Relaxed structures from a DFT study of an adlayer of atomic H on Cu(111)

They can include metastable forms and reference structures, such as a clean host or a free molecule. Learned potentials proposed many of the starting structures, and made any amorphous part.

A slab (Cu64H14), relaxed in rev-vdW-DF2 with the first 32 atoms held:
78
Lattice="10.2041 0 0 -5.102 8.837 0 0 0 20" pbc="T T F"
Cu 1.276 0.736 6
Cu 3.826 0.736 6
Cu 6.378 0.736 6
Cu 8.929 0.736 6
Cu 0 2.946 6
Cu 2.551 2.946 6
Cu 5.102 2.946 6
Cu 7.653 2.946 6
Cu -1.276 5.155 6
Cu 1.275 5.155 6
Cu 3.826 5.155 6
Cu 6.378 5.155 6
Cu -2.551 7.364 6
Cu 0 7.364 6
Cu 2.551 7.364 6
Cu 5.102 7.364 6
Cu 0 0 8.083
Cu 2.551 0 8.083
Cu 5.102 0 8.083
Cu 7.653 0 8.083
Cu -1.276 2.209 8.083
Cu 1.275 2.209 8.083
Cu 3.826 2.209 8.083
Cu 6.378 2.209 8.083
Cu -2.551 4.418 8.083
Cu 0 4.418 8.083
Cu 2.551 4.418 8.083
Cu 5.102 4.418 8.083
Cu -3.827 6.628 8.083
Cu -1.276 6.628 8.083
Cu 1.276 6.628 8.083
Cu 3.826 6.628 8.083
Cu 2.538 1.465 10.14
Cu -1.307 3.697 10.14
Cu 1.259 3.693 10.15
Cu 3.828 3.7 10.14
Cu -0.027 5.913 10.14
Cu 5.107 5.909 10.142
Cu -3.838 8.089 10.142
Cu -0.011 1.483 10.154
Cu 5.086 1.483 10.163
Cu 7.638 1.48 10.153
Cu 6.359 3.691 10.172
Cu -2.557 5.896 10.179
Cu 2.538 5.898 10.154
Cu -1.291 8.114 10.172
Cu 1.263 8.111 10.153
Cu 3.817 8.107 10.161
Cu 1.256 0.747 12.231
Cu 0.004 2.962 12.247
Cu 2.512 2.971 12.174
Cu 1.266 5.147 12.247
Cu 3.81 5.171 12.231
Cu 6.346 0.758 12.295
Cu 8.927 0.767 12.321
Cu 7.632 2.959 12.307
Cu -1.277 5.159 12.333
Cu 6.355 5.165 12.346
Cu -2.569 7.383 12.346
Cu -0.02 7.38 12.307
Cu 2.526 7.355 12.321
Cu 5.067 7.387 12.332
Cu 3.773 0.782 12.359
Cu 5.039 2.974 12.359
H 5.076 0.026 13.149
H 7.638 0.012 13.132
H -1.236 2.243 13.149
H 6.345 2.223 13.149
H 1.269 6.581 13.148
H 0.01 0.077 13.16
H 2.477 0.082 13.183
H 3.665 2.306 13.193
H 0.165 4.326 13.2
H 4.997 4.446 13.184
H 7.651 4.415 13.174
H -1.272 6.636 13.174
H 3.767 6.585 13.16
H 6.329 6.659 13.185

A slab (Cu64H16), relaxed in rev-vdW-DF2 with the first 32 atoms held:
80
Lattice="10.2041 0 0 -5.102 8.837 0 0 0 20" pbc="T T F"
Cu 1.276 0.736 6
Cu 3.826 0.736 6
Cu 6.378 0.736 6
Cu 8.929 0.736 6
Cu 0 2.946 6
Cu 2.551 2.946 6
Cu 5.102 2.946 6
Cu 7.653 2.946 6
Cu -1.276 5.155 6
Cu 1.275 5.155 6
Cu 3.826 5.155 6
Cu 6.378 5.155 6
Cu -2.551 7.364 6
Cu 0 7.364 6
Cu 2.551 7.364 6
Cu 5.102 7.364 6
Cu 0 0 8.083
Cu 2.551 0 8.083
Cu 5.102 0 8.083
Cu 7.653 0 8.083
Cu -1.276 2.209 8.083
Cu 1.275 2.209 8.083
Cu 3.826 2.209 8.083
Cu 6.378 2.209 8.083
Cu -2.551 4.418 8.083
Cu 0 4.418 8.083
Cu 2.551 4.418 8.083
Cu 5.102 4.418 8.083
Cu -3.827 6.628 8.083
Cu -1.276 6.628 8.083
Cu 1.276 6.628 8.083
Cu 3.826 6.628 8.083
Cu -0.008 1.477 10.153
Cu 2.543 1.477 10.153
Cu 5.094 1.477 10.153
Cu 7.645 1.477 10.152
Cu -1.284 3.687 10.153
Cu 1.267 3.687 10.153
Cu 3.818 3.687 10.153
Cu 6.369 3.686 10.152
Cu -2.559 5.896 10.153
Cu -0.008 5.896 10.153
Cu 2.543 5.896 10.153
Cu 5.094 5.896 10.152
Cu -3.835 8.105 10.152
Cu -1.284 8.105 10.153
Cu 1.267 8.105 10.153
Cu 3.818 8.105 10.152
Cu 1.258 0.745 12.305
Cu 3.81 0.745 12.304
Cu 6.361 0.746 12.304
Cu 8.912 0.746 12.303
Cu -0.017 2.955 12.304
Cu 2.534 2.955 12.304
Cu 5.085 2.955 12.304
Cu 7.636 2.955 12.304
Cu -1.292 5.164 12.304
Cu 1.259 5.164 12.304
Cu 3.81 5.164 12.304
Cu 6.361 5.164 12.303
Cu -2.568 7.373 12.305
Cu -0.017 7.373 12.304
Cu 2.535 7.373 12.304
Cu 5.085 7.373 12.303
H 2.531 0.011 13.151
H 5.082 0.011 13.151
H 7.634 0.011 13.151
H 10.185 0.011 13.151
H 1.255 2.22 13.151
H 3.806 2.22 13.151
H 6.357 2.22 13.15
H 8.908 2.22 13.15
H -0.02 4.429 13.15
H 2.531 4.429 13.15
H 5.082 4.43 13.15
H 7.633 4.429 13.15
H -1.296 6.639 13.151
H 1.255 6.639 13.15
H 3.807 6.639 13.151
H 6.358 6.639 13.151

A slab (Cu64H16), relaxed in rev-vdW-DF2 with the first 32 atoms held:
80
Lattice="10.2041 0 0 -5.102 8.837 0 0 0 20" pbc="T T F"
Cu 1.276 0.736 6
Cu 3.826 0.736 6
Cu 6.378 0.736 6
Cu 8.929 0.736 6
Cu 0 2.946 6
Cu 2.551 2.946 6
Cu 5.102 2.946 6
Cu 7.653 2.946 6
Cu -1.276 5.155 6
Cu 1.275 5.155 6
Cu 3.826 5.155 6
Cu 6.378 5.155 6
Cu -2.551 7.364 6
Cu 0 7.364 6
Cu 2.551 7.364 6
Cu 5.102 7.364 6
Cu 0 0 8.083
Cu 2.551 0 8.083
Cu 5.102 0 8.083
Cu 7.653 0 8.083
Cu -1.276 2.209 8.083
Cu 1.275 2.209 8.083
Cu 3.826 2.209 8.083
Cu 6.378 2.209 8.083
Cu -2.551 4.418 8.083
Cu 0 4.418 8.083
Cu 2.551 4.418 8.083
Cu 5.102 4.418 8.083
Cu -3.827 6.628 8.083
Cu -1.276 6.628 8.083
Cu 1.276 6.628 8.083
Cu 3.826 6.628 8.083
Cu 7.646 1.449 10.136
Cu -1.255 3.67 10.142
Cu 6.343 3.671 10.139
Cu -2.559 5.927 10.138
Cu 0.016 5.91 10.134
Cu 5.071 5.909 10.132
Cu -0.006 1.474 10.162
Cu 2.542 1.478 10.157
Cu 5.091 1.474 10.16
Cu 1.271 3.686 10.162
Cu 3.814 3.684 10.161
Cu 2.544 5.896 10.162
Cu -3.835 8.11 10.162
Cu -1.282 8.109 10.16
Cu 1.267 8.105 10.155
Cu 3.819 8.104 10.162
H 7.639 4.426 11.389
Cu 1.263 0.744 12.313
Cu 3.813 0.744 12.314
Cu 6.358 0.745 12.308
Cu 8.921 0.745 12.318
Cu 7.64 2.908 12.273
Cu -0.022 2.958 12.337
Cu 2.537 2.952 12.313
Cu 5.098 2.958 12.333
Cu -1.25 5.185 12.271
Cu 1.263 5.157 12.317
Cu 3.811 5.157 12.308
Cu 6.328 5.184 12.274
Cu -2.565 7.361 12.334
Cu -0.018 7.376 12.309
Cu 2.536 7.372 12.318
Cu 5.092 7.377 12.309
H 2.536 0.007 13.164
H 5.087 0.009 13.163
H 7.632 0.02 13.158
H 10.192 0.011 13.168
H 1.263 2.216 13.163
H 3.813 2.218 13.163
H 6.38 2.252 13.176
H 8.89 2.26 13.183
H -0.064 4.427 13.183
H 2.535 4.422 13.165
H 5.128 4.425 13.179
H -1.311 6.603 13.176
H 1.247 6.635 13.158
H 3.812 6.636 13.153
H 6.385 6.601 13.181

A slab (Cu64H18), relaxed in rev-vdW-DF2 with the first 32 atoms held:
82
Lattice="10.2041 0 0 -5.102 8.837 0 0 0 20" pbc="T T F"
Cu 1.276 0.736 6
Cu 3.826 0.736 6
Cu 6.378 0.736 6
Cu 8.929 0.736 6
Cu 0 2.946 6
Cu 2.551 2.946 6
Cu 5.102 2.946 6
Cu 7.653 2.946 6
Cu -1.276 5.155 6
Cu 1.275 5.155 6
Cu 3.826 5.155 6
Cu 6.378 5.155 6
Cu -2.551 7.364 6
Cu 0 7.364 6
Cu 2.551 7.364 6
Cu 5.102 7.364 6
Cu 0 0 8.083
Cu 2.551 0 8.083
Cu 5.102 0 8.083
Cu 7.653 0 8.083
Cu -1.276 2.209 8.083
Cu 1.275 2.209 8.083
Cu 3.826 2.209 8.083
Cu 6.378 2.209 8.083
Cu -2.551 4.418 8.083
Cu 0 4.418 8.083
Cu 2.551 4.418 8.083
Cu 5.102 4.418 8.083
Cu -3.827 6.628 8.083
Cu -1.276 6.628 8.083
Cu 1.276 6.628 8.083
Cu 3.826 6.628 8.083
Cu -0.013 1.476 10.149
Cu 2.548 1.472 10.139
Cu -1.285 3.687 10.128
Cu 1.264 3.699 10.136
Cu -2.564 5.894 10.149
Cu -0.003 5.89 10.138
Cu -3.836 8.106 10.128
Cu -1.287 8.117 10.136
Cu 5.094 1.481 10.172
Cu 7.635 1.474 10.152
Cu 3.826 3.696 10.162
Cu 6.359 3.684 10.153
Cu 2.543 5.9 10.172
Cu 5.084 5.893 10.153
Cu 1.275 8.114 10.161
Cu 3.808 8.102 10.153
Cu 2.503 2.945 12.205
Cu 7.662 2.974 12.242
Cu -0.048 7.363 12.205
Cu 5.111 7.393 12.243
Cu 1.254 0.748 12.284
Cu 8.9 0.745 12.311
Cu -0.021 2.963 12.281
Cu -1.296 5.167 12.283
Cu 6.351 5.163 12.313
Cu -2.571 7.382 12.281
Cu 6.364 0.747 12.391
Cu 3.802 0.75 12.367
Cu 5.081 2.963 12.386
Cu 1.251 5.169 12.368
Cu 3.814 5.166 12.391
Cu 2.53 7.382 12.385
H 10.188 0.016 13.135
H 1.246 2.226 13.12
H 8.909 2.236 13.133
H 7.635 4.436 13.135
H -1.304 6.644 13.119
H 6.359 6.653 13.133
H 2.501 0.008 13.172
H 7.643 0.023 13.246
H 3.66 2.293 13.177
H 6.48 2.304 13.182
H 2.509 4.286 13.179
H -0.051 4.426 13.172
H 5.091 4.441 13.246
H 1.109 6.712 13.176
H 3.929 6.722 13.182
H -0.042 8.704 13.178
H 5.08 1.468 13.27
H 2.531 5.886 13.27

A slab (Cu64H18), relaxed in rev-vdW-DF2 with the first 32 atoms held:
82
Lattice="10.2041 0 0 -5.102 8.837 0 0 0 20" pbc="T T F"
Cu 1.276 0.736 6
Cu 3.826 0.736 6
Cu 6.378 0.736 6
Cu 8.929 0.736 6
Cu 0 2.946 6
Cu 2.551 2.946 6
Cu 5.102 2.946 6
Cu 7.653 2.946 6
Cu -1.276 5.155 6
Cu 1.275 5.155 6
Cu 3.826 5.155 6
Cu 6.378 5.155 6
Cu -2.551 7.364 6
Cu 0 7.364 6
Cu 2.551 7.364 6
Cu 5.102 7.364 6
Cu 0 0 8.083
Cu 2.551 0 8.083
Cu 5.102 0 8.083
Cu 7.653 0 8.083
Cu -1.276 2.209 8.083
Cu 1.275 2.209 8.083
Cu 3.826 2.209 8.083
Cu 6.378 2.209 8.083
Cu -2.551 4.418 8.083
Cu 0 4.418 8.083
Cu 2.551 4.418 8.083
Cu 5.102 4.418 8.083
Cu -3.827 6.628 8.083
Cu -1.276 6.628 8.083
Cu 1.276 6.628 8.083
Cu 3.826 6.628 8.083
Cu -1.265 3.7 10.134
Cu 3.8 3.676 10.118
Cu -3.816 8.119 10.134
Cu 1.249 8.095 10.118
Cu -0.011 1.478 10.166
Cu 2.54 1.48 10.168
Cu 5.095 1.478 10.164
Cu 7.643 1.479 10.156
Cu 1.268 3.689 10.172
Cu 6.367 3.686 10.154
Cu -2.562 5.897 10.165
Cu -0.011 5.899 10.167
Cu 2.544 5.897 10.164
Cu 5.092 5.898 10.155
Cu -1.283 8.107 10.172
Cu 3.816 8.104 10.155
Cu 6.366 0.745 12.234
Cu 5.089 2.958 12.241
Cu 7.635 2.954 12.213
Cu 3.815 5.164 12.233
Cu 2.538 7.377 12.241
Cu 5.084 7.373 12.213
Cu 1.251 0.749 12.32
Cu -0.021 2.947 12.329
Cu 2.529 2.954 12.335
Cu 6.333 5.149 12.348
Cu -1.3 5.168 12.32
Cu -2.572 7.366 12.329
Cu -0.022 7.373 12.335
Cu 8.884 0.73 12.35
Cu 3.831 0.762 12.357
Cu 1.28 5.181 12.356
H 7.605 4.368 13.138
H 5.055 8.786 13.14
H 2.521 0.007 13.167
H 7.619 0.002 13.173
H 5.138 0.053 13.166
H 1.25 2.213 13.187
H 8.834 2.215 13.154
H 3.868 2.253 13.179
H -0.03 4.426 13.166
H 5.068 4.421 13.171
H 2.587 4.471 13.165
H -1.301 6.631 13.187
H 6.283 6.633 13.153
H 1.317 6.671 13.179
H 3.834 6.699 15.348
H 6.308 2.595 15.394
H 6.391 2.341 16.097
H 3.891 6.506 16.072

A slab (Cu64H18), relaxed in rev-vdW-DF2 with the first 32 atoms held:
82
Lattice="10.2041 0 0 -5.102 8.837 0 0 0 20" pbc="T T F"
Cu 1.276 0.736 6
Cu 3.826 0.736 6
Cu 6.378 0.736 6
Cu 8.929 0.736 6
Cu 0 2.946 6
Cu 2.551 2.946 6
Cu 5.102 2.946 6
Cu 7.653 2.946 6
Cu -1.276 5.155 6
Cu 1.275 5.155 6
Cu 3.826 5.155 6
Cu 6.378 5.155 6
Cu -2.551 7.364 6
Cu 0 7.364 6
Cu 2.551 7.364 6
Cu 5.102 7.364 6
Cu 0 0 8.083
Cu 2.551 0 8.083
Cu 5.102 0 8.083
Cu 7.653 0 8.083
Cu -1.276 2.209 8.083
Cu 1.275 2.209 8.083
Cu 3.826 2.209 8.083
Cu 6.378 2.209 8.083
Cu -2.551 4.418 8.083
Cu 0 4.418 8.083
Cu 2.551 4.418 8.083
Cu 5.102 4.418 8.083
Cu -3.827 6.628 8.083
Cu -1.276 6.628 8.083
Cu 1.276 6.628 8.083
Cu 3.826 6.628 8.083
Cu 5.093 1.49 10.142
Cu -2.571 5.891 10.142
Cu -0.008 5.891 10.115
Cu 2.553 5.89 10.137
Cu -1.287 8.107 10.118
Cu 1.272 8.107 10.115
Cu -0.007 1.477 10.151
Cu 2.537 1.488 10.162
Cu 7.652 1.491 10.163
Cu -1.292 3.674 10.163
Cu 1.273 3.672 10.161
Cu 3.819 3.688 10.178
Cu 6.365 3.689 10.18
Cu 5.093 5.895 10.179
Cu -3.847 8.105 10.162
Cu 3.834 8.107 10.161
Cu 3.807 0.718 12.247
Cu 6.37 0.715 12.235
Cu -1.261 5.172 12.236
Cu 1.234 5.172 12.232
Cu -2.545 7.39 12.247
Cu -0.017 7.374 12.24
Cu 2.515 7.391 12.232
Cu 1.256 0.748 12.327
Cu 8.918 0.75 12.32
Cu -0.017 2.948 12.32
Cu 3.77 5.187 12.35
Cu 5.088 2.912 12.366
Cu 6.4 5.184 12.365
Cu 2.566 2.968 12.451
Cu 7.605 2.973 12.463
Cu 5.09 7.34 12.452
H -0.016 4.452 13.121
H -1.276 6.646 13.098
H 1.239 6.648 13.087
H -2.55 8.836 13.137
H -0.017 8.827 13.099
H 2.514 8.834 13.121
H 10.177 0.02 13.209
H 3.823 2.045 13.217
H 6.342 2.032 13.207
H 1.245 2.223 13.209
H 8.91 2.22 13.206
H 3.966 3.789 13.238
H -2.415 4.537 13.207
H 2.384 4.538 13.203
H 5.079 5.716 13.237
H -3.686 6.712 13.218
H 3.64 6.712 13.204
H 6.208 3.78 13.255

A slab (Cu64H20), relaxed in rev-vdW-DF2 with the first 32 atoms held:
84
Lattice="10.2041 0 0 -5.102 8.837 0 0 0 20" pbc="T T F"
Cu 1.276 0.736 6
Cu 3.826 0.736 6
Cu 6.378 0.736 6
Cu 8.929 0.736 6
Cu 0 2.946 6
Cu 2.551 2.946 6
Cu 5.102 2.946 6
Cu 7.653 2.946 6
Cu -1.276 5.155 6
Cu 1.275 5.155 6
Cu 3.826 5.155 6
Cu 6.378 5.155 6
Cu -2.551 7.364 6
Cu 0 7.364 6
Cu 2.551 7.364 6
Cu 5.102 7.364 6
Cu 0 0 8.083
Cu 2.551 0 8.083
Cu 5.102 0 8.083
Cu 7.653 0 8.083
Cu -1.276 2.209 8.083
Cu 1.275 2.209 8.083
Cu 3.826 2.209 8.083
Cu 6.378 2.209 8.083
Cu -2.551 4.418 8.083
Cu 0 4.418 8.083
Cu 2.551 4.418 8.083
Cu 5.102 4.418 8.083
Cu -3.827 6.628 8.083
Cu -1.276 6.628 8.083
Cu 1.276 6.628 8.083
Cu 3.826 6.628 8.083
Cu -0.006 1.462 10.142
Cu 5.096 1.462 10.141
Cu -1.294 3.692 10.14
Cu 1.282 3.693 10.142
Cu 3.808 3.692 10.139
Cu 6.385 3.693 10.142
Cu -2.557 5.88 10.141
Cu 2.545 5.88 10.141
Cu -3.845 8.111 10.139
Cu -1.269 8.111 10.141
Cu 1.257 8.111 10.139
Cu 3.834 8.111 10.141
Cu 2.543 1.477 10.191
Cu 7.645 1.477 10.191
Cu -0.007 5.896 10.191
Cu 5.095 5.896 10.191
Cu -0.007 2.95 12.155
Cu 5.095 2.95 12.154
Cu -2.559 7.368 12.154
Cu 2.543 7.369 12.153
Cu 1.273 0.744 12.393
Cu 3.813 0.744 12.392
Cu 6.375 0.744 12.393
Cu 8.915 0.744 12.392
Cu 2.543 2.943 12.393
Cu 7.645 2.943 12.393
Cu -1.277 5.163 12.392
Cu 1.263 5.163 12.393
Cu 3.825 5.163 12.391
Cu 6.365 5.162 12.393
Cu -0.008 7.362 12.392
Cu 5.095 7.362 12.392
H -0.007 1.631 13.17
H 5.095 1.631 13.17
H -1.151 3.609 13.177
H 1.134 3.609 13.17
H 3.95 3.61 13.177
H 6.236 3.609 13.17
H -2.558 6.049 13.169
H 2.544 6.05 13.169
H -3.7 8.028 13.178
H -1.416 8.028 13.169
H 1.401 8.029 13.177
H 3.686 8.027 13.168
H 5.099 0.001 13.306
H 10.201 0 13.305
H 2.55 1.474 13.308
H 7.652 1.474 13.308
H -2.549 4.418 13.305
H 2.553 4.419 13.306
H -0.002 5.892 13.307
H 5.101 5.892 13.308

A slab (Cu64H20), relaxed in rev-vdW-DF2 with the first 32 atoms held:
84
Lattice="10.2041 0 0 -5.102 8.837 0 0 0 20" pbc="T T F"
Cu 1.276 0.736 6
Cu 3.826 0.736 6
Cu 6.378 0.736 6
Cu 8.929 0.736 6
Cu 0 2.946 6
Cu 2.551 2.946 6
Cu 5.102 2.946 6
Cu 7.653 2.946 6
Cu -1.276 5.155 6
Cu 1.275 5.155 6
Cu 3.826 5.155 6
Cu 6.378 5.155 6
Cu -2.551 7.364 6
Cu 0 7.364 6
Cu 2.551 7.364 6
Cu 5.102 7.364 6
Cu 0 0 8.083
Cu 2.551 0 8.083
Cu 5.102 0 8.083
Cu 7.653 0 8.083
Cu -1.276 2.209 8.083
Cu 1.275 2.209 8.083
Cu 3.826 2.209 8.083
Cu 6.378 2.209 8.083
Cu -2.551 4.418 8.083
Cu 0 4.418 8.083
Cu 2.551 4.418 8.083
Cu 5.102 4.418 8.083
Cu -3.827 6.628 8.083
Cu -1.276 6.628 8.083
Cu 1.276 6.628 8.083
Cu 3.826 6.628 8.083
Cu -1.284 3.677 10.114
Cu 6.371 3.679 10.122
Cu -2.563 5.889 10.129
Cu 2.543 5.879 10.143
Cu -3.856 8.121 10.137
Cu -1.267 8.118 10.142
Cu 1.255 8.112 10.145
Cu -0.008 1.467 10.161
Cu 2.541 1.471 10.208
Cu 5.094 1.468 10.158
Cu 7.646 1.465 10.186
Cu 1.277 3.687 10.171
Cu 3.807 3.688 10.165
Cu 0.015 5.903 10.161
Cu 5.072 5.908 10.161
Cu 3.827 8.111 10.15
Cu -2.569 7.354 12.125
Cu -0.059 2.97 12.213
Cu 5.127 2.968 12.218
Cu -1.287 5.167 12.207
Cu 6.348 5.168 12.219
Cu 2.536 7.364 12.166
Cu 7.635 2.978 12.323
Cu 1.266 0.746 12.403
Cu 3.805 0.745 12.424
Cu 6.362 0.744 12.382
Cu 8.918 0.739 12.406
Cu 2.538 2.946 12.43
Cu 1.254 5.164 12.402
Cu 3.816 5.168 12.391
Cu -0.052 7.351 12.413
Cu 5.12 7.351 12.433
H -1.323 3.755 13.138
H 6.397 3.75 13.142
H 7.638 1.499 13.238
H -0.026 1.638 13.198
H 5.098 1.636 13.201
H 1.108 3.625 13.187
H 3.977 3.636 13.194
H -0.093 5.871 13.24
H 2.533 6.047 13.197
H -3.671 7.919 13.201
H -1.456 7.936 13.187
H 1.375 8.005 13.159
H 3.687 8.001 13.175
H 5.087 0.001 13.288
H 10.199 0.003 13.299
H 2.539 1.453 13.332
H 2.54 4.485 13.314
H 5.164 5.862 13.251
H -2.571 5.833 15.363
H -2.555 5.945 16.106

A slab (Cu64H20), relaxed in rev-vdW-DF2 with the first 32 atoms held:
84
Lattice="10.2041 0 0 -5.102 8.837 0 0 0 20" pbc="T T F"
Cu 1.276 0.736 6
Cu 3.826 0.736 6
Cu 6.378 0.736 6
Cu 8.929 0.736 6
Cu 0 2.946 6
Cu 2.551 2.946 6
Cu 5.102 2.946 6
Cu 7.653 2.946 6
Cu -1.276 5.155 6
Cu 1.275 5.155 6
Cu 3.826 5.155 6
Cu 6.378 5.155 6
Cu -2.551 7.364 6
Cu 0 7.364 6
Cu 2.551 7.364 6
Cu 5.102 7.364 6
Cu 0 0 8.083
Cu 2.551 0 8.083
Cu 5.102 0 8.083
Cu 7.653 0 8.083
Cu -1.276 2.209 8.083
Cu 1.275 2.209 8.083
Cu 3.826 2.209 8.083
Cu 6.378 2.209 8.083
Cu -2.551 4.418 8.083
Cu 0 4.418 8.083
Cu 2.551 4.418 8.083
Cu 5.102 4.418 8.083
Cu -3.827 6.628 8.083
Cu -1.276 6.628 8.083
Cu 1.276 6.628 8.083
Cu 3.826 6.628 8.083
Cu 5.095 1.466 10.147
Cu 6.376 3.688 10.125
Cu -2.552 5.876 10.145
Cu 2.55 5.885 10.129
Cu -1.285 8.113 10.14
Cu 1.259 8.105 10.131
Cu 3.842 8.113 10.136
Cu 0.001 1.48 10.175
Cu 2.542 1.486 10.184
Cu 7.648 1.463 10.158
Cu -1.272 3.683 10.159
Cu 1.272 3.691 10.18
Cu 3.804 3.689 10.154
Cu -0.018 5.897 10.161
Cu 5.087 5.894 10.187
Cu -3.839 8.102 10.152
Cu 5.108 2.978 12.201
Cu -2.557 7.311 12.218
Cu 2.563 7.381 12.164
Cu 3.821 0.744 12.343
Cu 7.623 2.933 12.27
Cu -0.002 2.966 12.329
Cu 1.267 5.229 12.291
Cu 6.367 5.158 12.324
Cu -0.02 7.411 12.303
Cu 1.289 0.72 12.353
Cu 6.377 0.746 12.356
Cu 8.912 0.746 12.367
Cu 2.55 2.925 12.445
Cu -1.261 5.152 12.439
Cu 3.797 5.151 12.425
Cu 5.095 7.359 12.399
H 6.365 3.669 13.14
H 7.634 1.484 13.235
H -0.127 1.58 13.246
H 5.119 1.623 13.162
H -1.423 3.622 13.22
H 3.964 3.599 13.227
H 0.052 4.408 13.218
H 2.481 4.413 13.238
H -2.564 5.897 13.208
H 2.517 6.054 13.19
H -3.705 8.019 13.199
H -1.399 8.042 13.16
H 1.389 8.035 13.15
H 3.685 8.031 13.191
H -0.013 0.031 13.286
H 5.106 0.041 13.285
H 2.619 1.411 13.293
H 5.106 5.874 13.261
H 0.026 6.052 13.261
H 1.234 2.959 13.42

A slab (Cu64H20), relaxed in rev-vdW-DF2 with the first 32 atoms held:
84
Lattice="10.2041 0 0 -5.102 8.837 0 0 0 20" pbc="T T F"
Cu 1.276 0.736 6
Cu 3.826 0.736 6
Cu 6.378 0.736 6
Cu 8.929 0.736 6
Cu 0 2.946 6
Cu 2.551 2.946 6
Cu 5.102 2.946 6
Cu 7.653 2.946 6
Cu -1.276 5.155 6
Cu 1.275 5.155 6
Cu 3.826 5.155 6
Cu 6.378 5.155 6
Cu -2.551 7.364 6
Cu 0 7.364 6
Cu 2.551 7.364 6
Cu 5.102 7.364 6
Cu 0 0 8.083
Cu 2.551 0 8.083
Cu 5.102 0 8.083
Cu 7.653 0 8.083
Cu -1.276 2.209 8.083
Cu 1.275 2.209 8.083
Cu 3.826 2.209 8.083
Cu 6.378 2.209 8.083
Cu -2.551 4.418 8.083
Cu 0 4.418 8.083
Cu 2.551 4.418 8.083
Cu 5.102 4.418 8.083
Cu -3.827 6.628 8.083
Cu -1.276 6.628 8.083
Cu 1.276 6.628 8.083
Cu 3.826 6.628 8.083
Cu 2.55 1.461 10.134
Cu 5.102 1.458 10.123
Cu 1.245 3.698 10.148
Cu 3.807 3.702 10.112
Cu 6.399 3.695 10.133
Cu -3.847 8.106 10.119
Cu -0.017 1.486 10.169
Cu 7.645 1.48 10.189
Cu -1.284 3.691 10.196
Cu -2.556 5.883 10.157
Cu -0.012 5.897 10.188
Cu 2.525 5.896 10.155
Cu 5.114 5.896 10.171
Cu -1.276 8.106 10.15
Cu 1.268 8.101 10.151
Cu 3.817 8.113 10.174
Cu 5.061 2.98 12.105
Cu 2.56 2.942 12.169
Cu 3.812 5.167 12.232
Cu -2.616 7.385 12.2
Cu 1.29 0.727 12.263
Cu 6.345 0.729 12.307
Cu 0.031 2.93 12.339
Cu 2.565 7.344 12.286
Cu -0.01 7.397 12.325
Cu 5.085 7.368 12.33
Cu 3.816 0.778 12.391
Cu 7.591 2.929 12.384
Cu -1.296 5.203 12.388
Cu 8.908 0.778 12.492
Cu 1.25 5.13 12.525
Cu 6.37 5.118 12.51
H -3.831 8.119 13.147
H -1.445 8.076 13.142
H 0.172 1.426 13.231
H 2.546 1.546 13.16
H 4.982 1.724 13.161
H -1.275 2.442 13.241
H 1.517 3.6 13.233
H 6.066 3.612 13.226
H -0.154 4.314 13.236
H 2.604 5.847 13.214
H 5.041 5.86 13.206
H -2.587 6.089 13.21
H 1.368 8.057 13.178
H 3.823 8.07 13.22
H 5.06 0.056 13.275
H 7.464 1.434 13.297
H -2.44 4.332 13.279
H -0.022 6.068 13.299
H 3.803 3.407 15.377
H 3.884 3.389 16.124
